Relaxed structures from a DFT study of these cases:
- Sn on Ga's site with added H near the interface of amorphous HfO2 on amorphous InGaZnO4
- Sn on Ga's site near the interface of amorphous HfO2 on amorphous InGaZnO4

They can include metastable forms and reference structures, such as a clean host or a free molecule. Learned potentials proposed many of the starting structures, and made any amorphous part.

A periodic cell (Ga19Hf40In20O160SnZn20, net moment 1 μB), relaxed in r2SCAN:
260
Lattice="11 0 0 0 11 0 0 0 26.3517" pbc="T T T"
O 7.866 1.042 0.035
O 6.04 8.415 0.096
In 1.71 9.333 0.237
O 4.37 5.721 0.429
O 5.159 0.103 0.455
Ga 0.869 4.361 0.719
O 3.425 8.283 0.661
In 9.496 2.199 0.87
O 10.367 5.617 0.877
Zn 5.194 2.041 0.971
O 0.191 7.989 1.12
O 7.619 9.799 1.526
Zn 6.952 7.513 1.584
O 7.162 5.449 1.675
In 4.819 9.591 1.816
In 9.688 9.605 1.842
O 0.731 10.329 1.839
In 1.865 1.076 1.907
Zn 7.238 0.619 2.034
O 0.759 2.887 2.001
O 1.828 5.405 1.982
O 3.645 2.188 2.198
Ga 8.978 5.537 2.213
In 3.623 6.621 2.196
O 6.631 2.466 2.261
O 8.765 7.479 2.28
Ga 0.642 6.806 2.479
O 9.226 0.916 2.647
O 9.211 3.697 2.631
Zn 6.123 4.217 2.835
O 5.339 7.775 2.777
O 3.186 10.48 2.826
Zn 2.915 3.801 2.914
O 1.974 7.868 3.128
O 5.831 10.906 3.38
O 4.479 4.921 3.458
O 10.436 5.975 3.639
Ga 1.605 9.654 3.586
Zn 4.208 0.97 3.715
Zn 8.114 2.457 3.787
In 0.064 3.879 3.8
O 10.311 9.345 3.91
O 1.206 0.654 4.092
O 7.636 6.008 4.541
In 9.09 7.652 4.46
In 10.178 0.425 4.604
O 1.954 4.04 4.599
In 5.753 7.194 4.746
Ga 6.819 10.402 4.821
O 6.694 3.211 4.952
O 3.642 6.842 4.964
O 7.257 8.669 4.963
O 8.158 0.681 5.234
O 10.161 2.697 5.227
O 3.703 1.782 5.386
O 2.081 9.479 5.443
In 3.602 4.826 5.579
Ga 7.171 4.744 5.794
In 2.001 0.692 6.099
Zn 5.399 2.137 6.085
Ga 2.993 8.039 6.147
O 5.943 0.084 6.31
O 5.596 5.581 6.311
O 9.876 7.689 6.434
O 10.979 10.813 6.518
O 4.772 8.441 6.758
Zn 0.414 8.89 6.794
Ga 10.566 3.16 6.975
Ga 7.732 0.971 7.084
O 8.195 4.75 7.325
O 1.79 7.511 7.421
O 10.889 4.9 7.544
Ga 4.868 10.135 7.471
O 0.968 2.035 7.612
O 3.192 4.588 7.616
O 6.44 2.215 7.717
Zn 5.639 6.93 7.723
O 3.142 10.757 7.707
O 9.169 2.179 7.784
Sn 9.362 6.339 7.754
Zn 1.632 5.687 8.104
O 8.48 10.599 8.069
In 10.401 0.471 8.466
O 7.49 7.199 8.538
O 0.571 9.611 8.903
In 7.775 3.426 8.97
O 5.764 10.39 9.034
Zn 2.011 2.347 9.161
Ga 4.164 4.573 9.272
O 4.619 6.474 9.276
In 7.573 9.193 9.253
Ga 2.373 10.039 9.251
Zn 5.49 1.389 9.426
O 3.928 2.705 9.537
O 10.316 6.824 9.496
O 3.629 8.917 9.975
O 6.099 4.459 10.053
O 2.444 5.446 10.137
O 2.142 0.505 10.288
O 7.166 1.932 10.315
Ga 10.912 8.512 10.251
O 10.084 1.003 10.45
O 9.065 4.011 10.569
In 6.35 6.532 10.621
Ga 3.175 7.176 10.573
O 9.218 9.152 10.682
Ga 9.683 5.721 10.865
O 1.347 2.796 10.956
O 6.449 8.678 10.995
O 1.435 7.948 11.145
Ga 4.924 9.823 11.07
O 5.042 0.652 11.269
In 8.307 0.581 11.371
Zn 0.654 0.631 11.569
In 3.388 1.836 11.561
Zn 6.724 3.274 11.745
Ga 1.745 4.43 11.667
O 8.207 6.457 11.654
O 4.546 6.74 11.912
O 0.049 5.219 11.954
O 3.526 3.907 12.147
In 9.866 3.188 12.408
O 0.241 9.919 12.522
In 8.595 8.451 12.634
O 4.257 9.413 12.766
O 7.95 2.134 12.892
Ga 4.469 5.218 12.915
Ga 1.079 8.319 13.013
O 7.921 10.466 13.039
O 10.815 1.552 13.208
O 6.196 4.514 13.154
O 2.657 0.995 13.321
O 10.407 7.475 13.392
O 2.03 6.669 13.482
Zn 5.517 8.237 13.488
O 1.235 3.912 13.616
Zn 7.782 5.758 13.723
O 7.203 7.585 13.861
O 9.415 4.565 13.976
Zn 10.361 10.72 13.982
Hf 0.244 5.691 14.15
Zn 3.321 10.312 14.154
Hf 1.468 2.121 14.471
Hf 7.429 0.934 14.62
O 4.273 5.499 14.744
O 1.867 8.856 14.736
O 5.665 2.236 15.062
Hf 3.001 7.112 15.289
O 4.708 8.212 15.319
Hf 5.685 4.21 15.408
O 9.007 10.868 15.355
O 0.693 0.302 15.515
O 8.445 2.334 15.722
O 7.362 5.173 15.668
O 6.106 10.813 15.737
O 2.909 2.615 15.851
O 0.116 2.781 15.933
O 1.659 5.628 15.857
O 10.202 5.995 15.917
O 3.367 10.721 16.057
Hf 9.197 4.244 16.198
Hf 4.536 1.252 16.527
Hf 10.017 1.151 16.57
Hf 1.312 9.724 16.722
Hf 5.843 9.024 16.778
O 7.518 8.028 16.923
O 2.4 7.849 17.14
O 10.805 8.249 17.124
O 5.396 4.266 17.34
Hf 1.775 3.351 17.48
Hf 0.595 6.4 17.456
O 10.887 4.324 17.66
O 10.488 10.594 17.813
O 5.087 7.389 17.905
O 5.858 1.46 18.039
O 8.31 4.603 17.962
Hf 9.04 8.742 18.133
Hf 6.749 6.094 18.151
O 9.337 1.969 18.296
O 3.475 2.272 18.265
O 2.257 10.261 18.347
O 5.104 9.909 18.522
O 7.959 10.39 18.544
O 1.033 1.972 18.65
O 2.114 5.138 18.564
Hf 3.544 8.49 19.012
Hf 5.218 3.206 19.156
O 8.119 7.175 19.198
Hf 9.824 3.768 19.307
O 10.585 6.125 19.32
Hf 9.671 0.407 19.637
Hf 6.309 0.242 19.743
Hf 2.559 0.839 19.679
O 5.844 5.283 19.701
O 1.661 7.767 19.685
O 9.977 8.942 19.966
O 6.845 2.498 20.161
O 4.56 1.267 20.37
Hf 1.382 5.761 20.379
O 8.634 4.772 20.543
O 0.516 0.164 20.605
O 2.996 9.918 20.609
O 0.42 4.028 20.723
O 4.262 7.586 20.653
O 9.691 2.19 20.762
O 4.157 3.827 20.785
O 8.105 0.16 20.909
Hf 9.256 6.684 20.916
Hf 0.793 9.12 21.035
O 2.265 1.995 21.375
O 5.979 9.918 21.44
Hf 4.668 5.715 21.588
Hf 7.523 3.54 21.734
O 0.158 7.023 21.75
O 7.898 7.823 21.85
Hf 0.378 2.232 21.871
O 2.545 5.933 21.989
Hf 4.115 2.331 22.317
O 6.508 5.203 22.283
Hf 4.177 9.223 22.251
Hf 7.896 9.774 22.384
O 2.074 8.688 22.599
O 10.068 9.552 22.561
O 4.016 0.222 22.83
O 6.147 2.414 22.864
O 8.956 5.649 22.862
O 5.082 7.385 23.088
O 4.144 4.289 23.205
O 8.69 2.908 23.263
O 0.605 0.814 23.447
O 0.389 3.398 23.515
Hf 1.521 6.966 23.453
Hf 7.243 6.725 23.557
O 8.502 0.118 23.992
O 7.252 8.76 24.107
O 3.246 2.121 24.285
Hf 9.684 4.424 24.348
Hf 10.386 10.424 24.364
O 3.949 9.265 24.501
O 6.104 0.302 24.554
Hf 7.288 1.992 24.572
O 0.085 6.027 24.6
O 2.944 6.338 24.697
Hf 4.104 0.241 24.859
O 5.885 5.84 24.88
O 0.601 8.635 24.881
Hf 1.188 2.068 25.003
Hf 3.991 4.356 25.171
O 8.476 6.345 25.262
Hf 4.571 7.421 25.311
O 8.241 3.592 25.631
O 5.561 3.067 25.701
Hf 7.258 10.024 25.776
O 10.766 0.823 25.909
O 10.744 3.359 25.925
Hf 10.141 7.282 25.866
O 9.287 9.261 25.895
O 2.254 3.692 26.011
O 2.361 0.399 26.104
Zn 6.853 4.832 26.23

A periodic cell (Ga19Hf40In20O160SnZn20, charge +1), relaxed in r2SCAN:
260
Lattice="11 0 0 0 11 0 0 0 26.3517" pbc="T T T"
O 7.867 1.045 0.045
O 6.039 8.425 0.102
In 1.712 9.34 0.232
O 4.381 5.721 0.44
O 5.166 0.108 0.463
Ga 0.881 4.363 0.717
O 3.425 8.289 0.666
In 9.506 2.197 0.86
O 10.387 5.629 0.889
Zn 5.195 2.042 0.964
O 0.19 8 1.123
O 7.631 9.796 1.532
Zn 6.959 7.522 1.577
O 7.173 5.458 1.663
In 4.823 9.592 1.815
In 9.697 9.602 1.84
In 1.876 1.079 1.901
O 0.738 10.332 1.852
Zn 7.238 0.62 2.028
O 0.769 2.889 2.005
O 1.836 5.404 1.991
O 3.652 2.194 2.204
Ga 8.988 5.539 2.208
In 3.621 6.632 2.188
O 6.614 2.468 2.283
O 8.764 7.474 2.294
Ga 0.641 6.805 2.474
O 9.216 3.705 2.627
O 9.22 0.936 2.66
Zn 6.1 4.234 2.762
O 5.343 7.772 2.779
O 3.196 10.486 2.836
Zn 2.916 3.808 2.907
O 1.973 7.865 3.135
O 5.842 10.904 3.385
O 4.491 4.92 3.471
O 10.442 5.978 3.648
Ga 1.618 9.655 3.582
Zn 4.225 0.979 3.712
Zn 8.105 2.47 3.768
In 0.068 3.881 3.794
O 10.301 9.346 3.919
O 1.209 0.656 4.1
In 9.09 7.652 4.457
In 10.18 0.43 4.598
O 1.958 4.032 4.601
O 7.652 5.998 4.575
In 5.759 7.168 4.735
Ga 6.826 10.386 4.821
O 6.737 3.169 5.01
O 3.651 6.838 4.968
O 7.25 8.649 4.977
O 10.165 2.709 5.229
O 8.171 0.647 5.251
O 3.714 1.785 5.392
O 2.084 9.475 5.445
In 3.6 4.821 5.574
Ga 7.173 4.725 5.808
In 2.008 0.692 6.094
Zn 5.411 2.115 6.091
Ga 2.997 8.034 6.146
O 5.946 0.07 6.312
O 5.597 5.561 6.315
O 9.871 7.682 6.443
O 10.985 10.812 6.519
O 4.771 8.428 6.774
Zn 0.419 8.89 6.78
Ga 10.564 3.16 6.973
Ga 7.734 0.956 7.084
O 8.189 4.764 7.357
O 1.782 7.503 7.409
O 10.872 4.907 7.545
Ga 4.867 10.126 7.469
O 0.968 2.042 7.604
O 3.188 4.586 7.609
O 6.443 2.194 7.734
Sn 9.354 6.339 7.749
Zn 5.647 6.916 7.719
O 3.143 10.753 7.703
O 9.168 2.177 7.781
Zn 1.631 5.685 8.1
O 8.481 10.593 8.082
In 10.405 0.466 8.457
O 7.516 7.206 8.497
O 0.565 9.6 8.895
In 7.777 3.401 8.981
O 5.767 10.376 9.03
Zn 2.014 2.347 9.151
Ga 2.367 10.034 9.244
Ga 4.165 4.569 9.263
O 4.63 6.465 9.271
In 7.569 9.186 9.254
Zn 5.492 1.379 9.43
O 3.931 2.706 9.529
O 10.284 6.82 9.48
O 6.111 4.452 10.037
O 3.616 8.907 9.969
O 2.439 5.446 10.117
Ga 10.901 8.516 10.249
O 2.132 0.506 10.268
O 7.165 1.918 10.332
O 10.093 0.992 10.435
O 9.074 4.011 10.554
In 6.33 6.512 10.647
Ga 3.164 7.17 10.568
O 9.209 9.146 10.676
O 1.344 2.799 10.939
Ga 9.677 5.72 10.869
O 6.435 8.654 10.967
O 1.416 7.931 11.131
Ga 4.917 9.809 11.064
O 5.019 0.64 11.25
In 8.336 0.589 11.385
Zn 0.661 0.628 11.566
In 3.379 1.837 11.554
O 8.2 6.462 11.637
Ga 1.74 4.429 11.659
Zn 6.725 3.264 11.756
O 0.05 5.225 11.941
O 4.525 6.73 11.901
O 3.519 3.908 12.133
In 9.88 3.197 12.415
O 0.227 9.905 12.5
In 8.596 8.454 12.639
O 4.258 9.408 12.761
O 7.967 2.138 12.891
Ga 4.454 5.217 12.92
Ga 1.074 8.311 13.006
O 7.878 10.457 13.013
O 6.187 4.522 13.132
O 10.816 1.543 13.188
O 2.641 0.988 13.303
O 10.399 7.469 13.379
O 2.027 6.664 13.469
Zn 5.522 8.258 13.511
O 1.218 3.903 13.601
Zn 7.777 5.751 13.73
O 7.2 7.579 13.847
O 9.412 4.57 13.964
Zn 10.388 10.715 13.984
Zn 3.316 10.312 14.15
Hf 0.243 5.688 14.151
Hf 1.468 2.117 14.475
Hf 7.421 0.93 14.616
O 4.27 5.501 14.742
O 1.862 8.855 14.721
O 5.659 2.234 15.055
Hf 2.998 7.118 15.285
O 4.707 8.215 15.325
O 9.008 10.864 15.328
Hf 5.677 4.207 15.414
O 0.691 0.3 15.504
O 8.434 2.327 15.72
O 7.36 5.16 15.656
O 6.105 10.809 15.733
O 2.906 2.618 15.843
O 1.654 5.633 15.845
O 0.105 2.776 15.921
O 10.197 5.989 15.911
O 3.358 10.726 16.048
Hf 9.194 4.237 16.2
Hf 4.536 1.248 16.526
Hf 10.008 1.146 16.562
Hf 1.31 9.723 16.725
Hf 5.848 9.023 16.788
O 7.521 8.023 16.922
O 2.399 7.85 17.132
O 10.805 8.245 17.12
O 5.394 4.265 17.34
Hf 1.776 3.349 17.483
Hf 0.593 6.396 17.454
O 10.888 4.321 17.653
O 10.491 10.593 17.803
O 5.089 7.389 17.908
O 5.86 1.459 18.035
O 8.31 4.605 17.958
Hf 9.043 8.738 18.135
Hf 6.751 6.095 18.16
O 9.341 1.972 18.288
O 3.477 2.268 18.259
O 2.257 10.259 18.345
O 5.104 9.911 18.522
O 7.962 10.389 18.536
O 2.114 5.137 18.558
O 1.034 1.972 18.652
Hf 3.546 8.489 19.014
Hf 5.217 3.202 19.156
O 8.119 7.176 19.202
Hf 9.829 3.771 19.308
O 10.587 6.119 19.318
Hf 9.676 0.409 19.632
Hf 6.314 0.243 19.742
Hf 2.562 0.837 19.68
O 5.846 5.279 19.706
O 1.665 7.764 19.681
O 9.983 8.938 19.965
O 6.846 2.494 20.158
O 4.562 1.268 20.368
Hf 1.387 5.76 20.378
O 8.638 4.773 20.545
O 0.517 0.163 20.604
O 2.998 9.917 20.608
O 0.425 4.027 20.722
O 4.266 7.587 20.655
O 9.694 2.19 20.755
O 4.158 3.826 20.785
O 8.111 0.157 20.904
Hf 9.261 6.687 20.918
Hf 0.797 9.118 21.034
O 2.269 1.992 21.375
O 5.982 9.922 21.44
Hf 4.673 5.714 21.589
Hf 7.522 3.54 21.729
O 0.165 7.022 21.748
Hf 0.38 2.23 21.867
O 7.9 7.827 21.851
O 2.55 5.931 21.989
Hf 4.18 9.223 22.25
Hf 4.117 2.331 22.317
O 6.514 5.205 22.286
Hf 7.897 9.777 22.383
O 2.079 8.687 22.599
O 10.07 9.552 22.563
O 4.021 0.223 22.831
O 6.151 2.413 22.866
O 8.964 5.66 22.867
O 5.085 7.39 23.09
O 4.151 4.289 23.207
O 8.695 2.911 23.255
O 0.61 0.816 23.45
O 0.396 3.397 23.514
Hf 1.53 6.964 23.45
Hf 7.248 6.729 23.555
O 8.506 0.124 23.997
O 7.257 8.762 24.111
O 3.251 2.121 24.288
Hf 9.696 4.422 24.337
Hf 10.391 10.426 24.361
O 3.949 9.268 24.505
O 6.108 0.303 24.559
Hf 7.296 1.991 24.567
O 0.093 6.027 24.601
O 2.95 6.339 24.704
Hf 4.11 0.242 24.858
O 5.886 5.844 24.88
O 0.605 8.638 24.882
Hf 1.197 2.073 25.001
Hf 4.002 4.359 25.172
O 8.479 6.347 25.271
Hf 4.574 7.426 25.308
O 8.257 3.587 25.628
O 5.572 3.071 25.703
Hf 7.265 10.026 25.777
O 10.774 0.827 25.915
O 10.755 3.368 25.927
Hf 10.149 7.284 25.861
O 9.293 9.264 25.898
O 2.268 3.692 26.018
O 2.368 0.401 26.113
Zn 6.883 4.846 26.208

A periodic cell (Ga19Hf40In20O160SnZn20, charge +1), relaxed in r2SCAN:
260
Lattice="11 0 0 0 11 0 0 0 26.3517" pbc="T T T"
O 7.845 1.045 0.054
O 6.04 8.414 0.14
In 1.709 9.349 0.229
O 4.423 5.703 0.43
O 5.18 0.097 0.453
O 3.42 8.281 0.636
Ga 0.884 4.382 0.702
In 9.478 2.215 0.844
O 10.371 5.646 0.838
Zn 5.216 2.028 0.961
O 0.132 8.027 1.13
O 7.66 9.779 1.54
Zn 6.972 7.582 1.658
O 7.17 5.472 1.752
In 4.784 9.593 1.797
In 9.719 9.643 1.839
O 0.753 10.357 1.835
In 1.889 1.095 1.901
O 1.844 5.449 1.939
Zn 7.251 0.608 2.043
O 0.834 2.942 2.027
In 3.635 6.616 2.145
O 3.677 2.192 2.194
Ga 9.032 5.563 2.18
O 6.618 2.453 2.321
O 8.729 7.45 2.448
Ga 0.681 6.85 2.459
O 9.233 0.95 2.643
O 9.231 3.732 2.618
Zn 6.049 4.204 2.773
O 5.306 7.786 2.81
Zn 2.865 3.793 2.875
O 3.199 10.498 2.851
O 2.01 7.922 3.078
O 4.44 4.919 3.445
O 5.851 10.874 3.371
O 10.514 6 3.609
Ga 1.604 9.681 3.602
Zn 4.248 0.981 3.706
Zn 8.13 2.51 3.786
In 0.06 3.921 3.811
O 10.364 9.394 3.904
O 1.234 0.677 4.097
In 9.213 7.7 4.543
In 10.198 0.474 4.596
O 1.952 3.995 4.599
In 5.535 7.405 4.827
Ga 6.853 10.364 4.8
O 7.251 8.599 4.923
O 6.756 3.269 5.015
O 3.497 6.821 4.997
O 8.168 0.643 5.234
O 10.124 2.697 5.189
O 3.744 1.809 5.38
In 3.608 4.797 5.534
O 8.472 5.956 5.507
O 2.05 9.475 5.474
Ga 7.233 4.713 5.986
In 2.019 0.749 6.101
Zn 5.437 2.123 6.088
O 5.666 5.705 6.123
Ga 2.904 8.014 6.207
O 5.943 0.044 6.273
O 9.93 7.912 6.537
O 0.003 10.915 6.519
O 4.735 8.432 6.711
Zn 0.454 8.993 6.848
Ga 10.547 3.151 6.938
Ga 7.734 0.941 7.078
O 10.829 4.921 7.382
Ga 4.854 10.131 7.444
Sn 9.245 6.33 7.491
O 0.983 2.105 7.584
O 3.235 4.613 7.572
O 1.8 7.515 7.55
O 6.429 2.149 7.74
O 7.987 4.743 7.684
Zn 5.659 6.908 7.702
O 3.133 10.754 7.702
O 9.162 2.171 7.764
Zn 1.586 5.641 8.044
O 8.483 10.598 8.079
O 7.471 7.271 8.403
In 10.391 0.478 8.471
O 0.553 9.614 8.877
O 5.754 10.348 9.001
In 7.77 3.297 9.091
Zn 1.966 2.35 9.172
O 4.636 6.446 9.235
In 7.571 9.179 9.238
Ga 4.151 4.549 9.277
O 10.205 6.732 9.338
Ga 2.354 10.03 9.254
Zn 5.438 1.338 9.425
O 3.89 2.686 9.521
O 3.599 8.893 9.967
O 6.036 4.404 10.137
O 2.429 5.411 10.083
Ga 10.866 8.377 10.093
O 2.079 0.506 10.261
O 10.066 0.99 10.443
O 7.099 1.838 10.379
Ga 3.131 7.147 10.523
O 9.062 3.932 10.632
In 6.312 6.494 10.628
O 9.234 9.093 10.634
Ga 9.651 5.67 10.772
O 1.302 2.799 10.952
O 6.436 8.649 10.966
O 1.368 7.903 11.071
Ga 4.9 9.773 11.072
O 4.941 0.603 11.227
In 8.336 0.571 11.424
Zn 0.622 0.582 11.58
In 3.332 1.833 11.552
O 8.192 6.429 11.581
Ga 1.699 4.439 11.65
Zn 6.677 3.235 11.8
O 0.024 5.265 11.906
O 4.491 6.712 11.861
O 3.462 3.899 12.163
In 9.883 3.193 12.456
O 0.225 9.907 12.547
In 8.594 8.414 12.583
O 4.25 9.384 12.774
O 7.928 2.119 12.921
Ga 4.425 5.217 12.905
Ga 1.044 8.296 12.962
O 7.916 10.423 13.042
O 10.774 1.511 13.209
O 6.152 4.513 13.166
O 2.616 0.98 13.307
O 2.001 6.663 13.442
O 10.375 7.473 13.392
Zn 5.526 8.256 13.526
O 1.129 3.886 13.588
Zn 7.754 5.732 13.72
O 7.198 7.555 13.81
O 9.379 4.574 13.976
Zn 10.342 10.675 14.015
Hf 0.207 5.703 14.139
Zn 3.284 10.301 14.14
Hf 1.434 2.104 14.472
Hf 7.414 0.93 14.642
O 4.239 5.506 14.73
O 1.844 8.846 14.714
O 5.646 2.237 15.069
Hf 2.975 7.125 15.266
O 4.7 8.204 15.332
Hf 5.647 4.215 15.41
O 8.984 10.857 15.376
O 0.673 0.299 15.521
O 8.425 2.327 15.739
O 7.332 5.166 15.676
O 6.08 10.808 15.737
O 2.881 2.614 15.835
O 1.628 5.646 15.823
O 0.092 2.773 15.933
O 10.174 5.994 15.914
O 3.339 10.719 16.044
Hf 9.172 4.242 16.205
Hf 4.515 1.244 16.524
Hf 9.998 1.146 16.584
Hf 1.306 9.719 16.719
Hf 5.833 9.023 16.79
O 7.513 8.035 16.921
O 2.392 7.846 17.128
O 10.795 8.248 17.122
O 5.365 4.271 17.342
Hf 0.58 6.397 17.442
Hf 1.757 3.342 17.477
O 10.873 4.324 17.651
O 10.474 10.591 17.829
O 5.082 7.393 17.916
O 5.845 1.46 18.032
O 8.297 4.604 17.97
Hf 9.035 8.746 18.135
Hf 6.742 6.096 18.151
O 9.329 1.978 18.309
O 3.46 2.263 18.254
O 2.247 10.257 18.345
O 2.102 5.135 18.545
O 5.091 9.915 18.524
O 7.952 10.395 18.555
O 1.018 1.968 18.654
Hf 3.537 8.489 19.009
Hf 5.205 3.203 19.147
O 8.112 7.176 19.195
Hf 9.82 3.784 19.313
O 10.583 6.115 19.319
Hf 9.659 0.421 19.646
Hf 6.302 0.247 19.74
Hf 2.548 0.836 19.677
O 5.84 5.281 19.702
O 1.66 7.764 19.681
O 9.975 8.907 19.976
O 6.834 2.493 20.154
O 4.548 1.269 20.365
Hf 1.385 5.758 20.368
O 0.499 0.164 20.611
O 8.637 4.785 20.558
O 2.983 9.917 20.609
O 0.426 4.026 20.72
O 4.261 7.591 20.653
O 9.67 2.208 20.779
O 4.144 3.828 20.775
O 8.098 0.165 20.919
Hf 9.262 6.707 20.91
Hf 0.792 9.115 21.034
O 2.259 1.992 21.374
O 5.973 9.924 21.44
Hf 4.679 5.712 21.574
Hf 7.527 3.527 21.724
O 0.169 7.023 21.748
Hf 0.373 2.238 21.869
O 7.893 7.837 21.852
O 2.553 5.924 21.981
Hf 4.176 9.221 22.24
Hf 4.111 2.333 22.303
O 6.52 5.198 22.277
Hf 7.881 9.786 22.394
O 2.078 8.684 22.601
O 10.056 9.553 22.569
O 4.008 0.224 22.823
O 6.145 2.411 22.861
O 8.972 5.676 22.878
O 5.084 7.378 23.081
O 4.157 4.291 23.197
O 8.672 2.931 23.29
Hf 1.545 6.954 23.439
O 0.607 0.822 23.451
O 0.38 3.401 23.52
Hf 7.25 6.725 23.54
O 8.495 0.125 24.004
O 7.222 8.76 24.119
O 3.249 2.128 24.279
Hf 9.687 4.435 24.354
Hf 10.381 10.437 24.358
O 3.971 9.268 24.493
O 6.105 0.309 24.551
Hf 7.265 2.014 24.584
O 0.103 6.031 24.589
O 2.967 6.34 24.707
Hf 4.109 0.247 24.842
O 5.904 5.837 24.873
O 0.61 8.651 24.882
Hf 1.194 2.077 25
Hf 4.011 4.352 25.159
O 8.476 6.36 25.276
Hf 4.596 7.428 25.286
O 5.573 3.054 25.697
O 8.245 3.608 25.672
Hf 10.153 7.304 25.829
Hf 7.255 10.025 25.777
O 10.766 0.838 25.917
O 10.757 3.37 25.937
O 9.282 9.27 25.881
O 2.268 3.703 26
O 2.375 0.407 26.105
Zn 6.892 4.908 26.256
